Relaxed point defects in SnV4O12 (C2)

Each is one defect in a periodic cell, named by the atoms that it adds and removes. Nearby atoms may have rearranged, and its site needn't be the most stable one. Unless it was free, the lattice is the bulk crystal's, which may come from another functional.

Cr in place of one V atom (CrO48Sn4V15, charge +1), relaxed in r2SCAN:
68
Lattice="-10.2141 0 -0.0885 -2.0557 8.9005 5.4945 2.0557 8.9005 -5.4945" pbc="T T T"
O -1.939 8.197 -4.448
O -5.015 8.24 -3.932
O -7.688 8.892 -3.623
O -7.432 6.074 -3.03
O -2.305 10.543 -2.994
V -7.052 4.53 -2.852
V -6.202 8.989 -2.787
V -1.929 8.994 -2.812
V -1.098 4.532 -2.695
O -5.845 10.547 -2.625
O -0.706 6.077 -2.523
O -5.633 13.371 -2.064
O -5.575 4.467 -2.013
O -0.439 8.929 -1.973
O -8.2 12.718 -1.797
O -8.239 3.8 -1.682
O -3.11 8.26 -1.662
O -6.207 8.21 -1.152
O -1.085 3.751 -1.057
O -1.102 12.655 -1.082
O -8.744 1.377 -0.358
O -3.625 5.799 -0.359
O -8.779 7.386 -0.366
O -8.73 10.266 -0.411
O -3.661 14.694 -0.403
O -8.77 16.295 -0.392
O -3.688 2.928 -0.339
O -3.698 11.853 -0.343
V -8.162 2.942 -0.172
V -8.16 11.832 -0.214
V -3.064 16.276 -0.165
V -3.052 7.381 -0.149
Sn -5.094 4.398 -0.042
Sn -0.012 8.828 -0.006
Sn -5.09 13.302 0.024
V -7.145 16.282 0.047
Sn -0.016 17.722 0.001
V -2.063 2.912 0.117
V -7.145 7.378 0.052
V -2.061 11.827 0.108
O -6.542 2.926 0.248
O -6.523 11.832 0.172
O -6.598 14.672 0.207
O -1.488 1.332 0.328
O -6.601 5.783 0.262
O -1.423 7.37 0.297
O -1.484 10.248 0.316
O -1.436 16.258 0.276
O -3.993 8.218 1.05
O -9.08 12.672 0.974
O -9.106 3.796 1.109
O -2.004 3.787 1.632
O -7.075 8.255 1.568
O -1.991 12.699 1.623
O -4.68 4.47 1.934
O -9.736 8.895 1.869
O -4.661 13.383 1.981
O -9.51 6.034 2.456
O -4.351 10.555 2.503
Cr -9.116 4.534 2.648
V -8.251 9.019 2.703
V -3.983 9.004 2.684
V -3.189 4.535 2.77
O -2.795 6.081 2.944
O -7.911 10.582 2.854
O -2.496 8.929 3.528
O -5.175 8.272 3.832
O -8.272 8.218 4.333

Cr in place of one V atom (CrO48Sn4V15, charge -1, atomic moments summing to 1.8 μB), loosely relaxed in r2SCAN:
68
Lattice="-10.2141 0 -0.0885 -2.0557 8.9005 5.4945 2.0557 8.9005 -5.4945" pbc="T T T"
O -1.952 8.203 -4.448
O -5.032 8.234 -3.916
O -7.703 8.935 -3.594
O -7.411 6.097 -3.035
O -2.317 10.53 -2.99
V -7.048 4.541 -2.841
V -1.142 4.533 -2.777
V -6.207 8.975 -2.765
V -1.949 8.977 -2.813
O -0.782 6.088 -2.588
O -5.791 10.51 -2.575
O -5.51 13.403 -2.078
O -5.553 4.484 -2
O -0.463 8.896 -1.981
O -8.232 3.841 -1.68
O -3.135 8.236 -1.665
O -8.213 12.685 -1.695
O -1.132 3.757 -1.134
O -6.209 8.19 -1.127
O -1.087 12.658 -1.107
O -8.733 1.339 -0.412
O -8.792 7.37 -0.376
O -8.747 10.234 -0.413
O -3.658 11.821 -0.363
O -3.603 14.697 -0.359
O -8.804 16.274 -0.373
O -3.681 2.928 -0.32
O -3.622 5.784 -0.337
V -8.178 2.945 -0.155
V -8.147 11.83 -0.209
V -3.047 16.277 -0.152
V -3.05 7.368 -0.147
Sn -10.2 8.847 -0.095
Sn -5.133 13.267 -0.144
Sn -10.198 17.759 -0.076
Sn -5.124 4.374 -0.029
V -2.047 2.937 0.096
V -7.166 7.375 0.075
V -2.04 11.823 0.087
V -7.172 16.26 0.059
O -1.487 1.352 0.313
O -6.531 2.933 0.271
O -6.584 5.801 0.294
O -1.419 7.381 0.276
O -1.49 10.233 0.299
O -6.517 11.789 0.25
O -6.613 14.682 0.275
O -1.418 16.298 0.289
O -9.088 12.653 1.031
O -9.101 3.716 1.057
O -3.989 8.207 1.055
O -1.962 3.823 1.601
O -7.095 8.269 1.577
O -1.981 12.7 1.605
O -4.66 13.353 1.848
O -4.626 4.474 1.934
O -9.776 8.938 1.885
O -9.548 6.169 2.442
O -4.365 10.548 2.5
Cr -9.127 4.65 2.638
V -8.292 8.988 2.728
V -3.993 8.997 2.689
V -3.136 4.555 2.76
O -2.774 6.109 2.944
O -7.912 10.534 2.937
O -2.513 8.932 3.529
O -5.18 8.259 3.828
O -8.272 8.187 4.351

Cr in place of one V atom (CrO96Sn8V31, atomic moments summing to 0.9 μB), loosely relaxed in r2SCAN:
136
Lattice="8.1584 -8.9005 5.583 -8.1584 -8.9005 -5.583 12.2698 0 -5.406" pbc="T T T"
O 4.564 -8.884 -9.014
V 0.118 -8.812 -8.307
V 6.052 -8.815 -8.176
O 6.439 -7.269 -7.997
O 1.604 -8.881 -7.468
O 6.672 -4.391 -7.456
O 6.707 -13.327 -7.419
O -1.07 -9.545 -7.161
O 9.146 -9.546 -7.071
O 6.056 -9.597 -6.539
O 8.646 -12.008 -5.761
O 3.482 -10.42 -5.777
O 3.533 -7.551 -5.817
O 8.587 -5.966 -5.756
O 8.633 -3.108 -5.779
O 8.588 -14.87 -5.738
V -0.998 -10.423 -5.649
V 9.214 -10.424 -5.558
V 4.121 -5.973 -5.613
V 9.208 -1.528 -5.563
Sn 2.058 -8.958 -5.498
Sn 7.142 -4.518 -5.485
Sn 7.16 -13.414 -5.449
Sn 12.267 -8.957 -5.406
V 0.005 -5.972 -5.386
Sn 12.265 -0.069 -5.398
V 10.216 -14.875 -5.299
V 5.111 -10.424 -5.339
V 10.212 -5.971 -5.305
O 5.732 -14.869 -5.162
O 0.631 -10.418 -5.213
O 0.57 -7.557 -5.182
O 5.743 -5.997 -5.16
O 10.784 -16.46 -5.092
O 5.676 -12.01 -5.133
O 10.844 -10.42 -5.118
O 10.781 -7.556 -5.097
O 5.662 -3.107 -5.139
O 10.837 -1.527 -5.125
O 3.161 -14.043 -4.386
O -1.94 -9.592 -4.446
O 8.273 -9.594 -4.356
O 3.181 -5.134 -4.41
O 13.38 -5.14 -4.312
O 13.399 -14.054 -4.234
O 0.075 -13.994 -3.874
O -5.031 -9.551 -3.916
O 0.078 -5.093 -3.874
O 10.289 -13.993 -3.79
O 5.18 -9.545 -3.826
O 10.279 -5.095 -3.792
O 7.615 -13.333 -3.478
O 2.506 -8.881 -3.525
O 7.604 -4.434 -3.509
O 12.722 -8.882 -3.432
O -2.309 -7.261 -2.991
O 7.902 -16.162 -2.904
O 2.782 -11.714 -2.929
O 7.901 -7.261 -2.902
O 2.797 -2.81 -2.946
O 13.004 -2.809 -2.855
O 12.948 -11.686 -2.777
V -1.935 -8.811 -2.81
V 3.174 -4.36 -2.769
V -1.113 -13.261 -2.728
V 3.156 -13.265 -2.747
Cr 13.331 -13.203 -2.682
V 3.99 -8.808 -2.685
V 8.275 -8.81 -2.72
V -1.108 -4.357 -2.728
V 9.081 -4.362 -2.656
V 13.378 -4.359 -2.674
V 9.102 -13.263 -2.641
V 14.208 -8.799 -2.591
O 4.364 -16.159 -2.5
O -0.738 -11.711 -2.548
O 9.478 -11.711 -2.463
O 4.366 -7.259 -2.504
O -0.734 -2.806 -2.549
O 9.457 -2.811 -2.475
O 14.583 -7.249 -2.415
O -0.449 -8.881 -1.971
O 4.645 -13.332 -1.913
O 9.762 -8.879 -1.881
O 4.658 -4.429 -1.927
O 1.976 -13.99 -1.582
O 12.206 -14.001 -1.556
O 7.087 -9.546 -1.576
O 1.985 -5.095 -1.623
O 17.301 -9.544 -1.491
O 12.191 -5.093 -1.526
O -1.104 -14.043 -1.09
O -1.106 -5.14 -1.094
O 9.107 -14.043 -1.006
O 3.995 -9.591 -1.047
O 14.207 -9.589 -0.96
O 9.095 -5.141 -1.015
O 3.997 -0.691 -1.047
O 1.48 -16.454 -0.288
O 6.589 -12.008 -0.265
O 1.424 -10.423 -0.269
O 1.484 -7.557 -0.31
O 6.592 -3.107 -0.267
O 1.426 -1.52 -0.283
O 6.534 -14.869 -0.238
O 11.635 -10.416 -0.194
O 11.694 -7.553 -0.219
O 6.532 -5.971 -0.239
V 2.052 -14.874 -0.072
V 7.157 -10.423 -0.063
V 2.051 -5.971 -0.109
V 12.26 -5.969 -0.012
Sn 5.107 -4.512 0.044
Sn 5.108 -13.413 0.055
Sn 10.21 -8.96 0.092
V 3.058 -10.421 0.156
V 13.264 -10.421 0.245
V 8.161 -5.97 0.194
V 3.056 -1.525 0.154
O 3.68 -5.97 0.329
O 3.683 -14.875 0.35
O 3.623 -12.005 0.368
O 8.786 -10.42 0.374
O 8.727 -7.555 0.4
O 3.622 -3.11 0.356
O 6.216 -9.591 1.14
O 16.427 -9.594 1.222
O 3.121 -9.544 1.671
O 13.337 -9.543 1.757
O 5.562 -13.329 2.022
O 5.56 -4.431 2.016
O 10.662 -8.878 2.063
O 5.848 -7.259 2.596
V 6.224 -8.809 2.777
V 12.149 -8.809 2.901
O 7.709 -8.877 3.618
